Relaxed surfaces of NbS2Cl2 (P-1)

Miller indices refer to the conventional cell with roughly a = 6.3 Å, b = 6.4 Å, c = 6.9 Å, alpha = 66.9°, beta = 68.6°, gamma = 60.5°. A slab's termination, or an adsorbate's site, needn't be the most stable one. Unless it was free, the lattice is the bulk crystal's, which may come from another functional.

A (001) slab (8 Cl, 4 Nb and 8 S atoms), relaxed in r2SCAN+rVV10:
20
Lattice="6.2751 0 0 3.1391 5.5509 0 0 0 25.1676" pbc="T T F"
S 4.097 4.329 7.376
Cl 3.073 1.077 7.968
Cl 6.21 2.035 7.97
S 8.717 4.333 8.518
Nb 1.124 0.21 9.406
Nb 4.258 2.9 9.407
S 6.078 4.328 10.3
Cl 5.45 1.077 10.846
Cl 2.3 2.039 10.843
S 4.42 4.332 11.438
S 3.647 0.333 13.73
Cl 5.766 2.626 14.325
Cl 2.616 3.589 14.321
S 1.989 0.337 14.868
Nb 3.809 1.766 15.76
Nb 6.942 4.455 15.762
S 5.625 0.332 16.649
Cl 1.857 2.631 17.197
Cl 4.993 3.588 17.199
S 3.97 0.336 17.792

A (001) slab (12 Cl, 6 Nb and 12 S atoms), relaxed in r2SCAN+rVV10 with the first 10 atoms held:
30
Lattice="6.2751 0 0 3.1391 5.5509 0 0 0 31.4927" pbc="T T F"
S 3.648 0.332 13.715
Cl 5.77 2.624 14.311
Cl 2.618 3.59 14.309
S 1.991 0.338 14.854
Nb 3.813 1.765 15.744
Nb 6.943 4.456 15.748
S 5.626 0.331 16.638
Cl 1.862 2.631 17.184
Cl 4.985 3.596 17.182
S 3.968 0.338 17.778
S 4.097 4.329 7.376
Cl 3.073 1.077 7.968
Cl 6.21 2.035 7.97
S 8.717 4.333 8.518
Nb 1.124 0.21 9.406
Nb 4.258 2.9 9.407
S 6.078 4.328 10.3
Cl 5.45 1.077 10.846
Cl 2.3 2.039 10.843
S 4.42 4.332 11.438
S 6.336 1.888 20.055
Cl 8.455 4.181 20.65
Cl 5.305 5.144 20.646
S 4.678 1.892 21.193
Nb 6.492 0.459 22.087
Nb 6.498 3.321 22.085
S 2.038 1.887 22.974
Cl 4.545 4.186 23.522
Cl 7.682 5.143 23.524
S 6.658 1.891 24.117
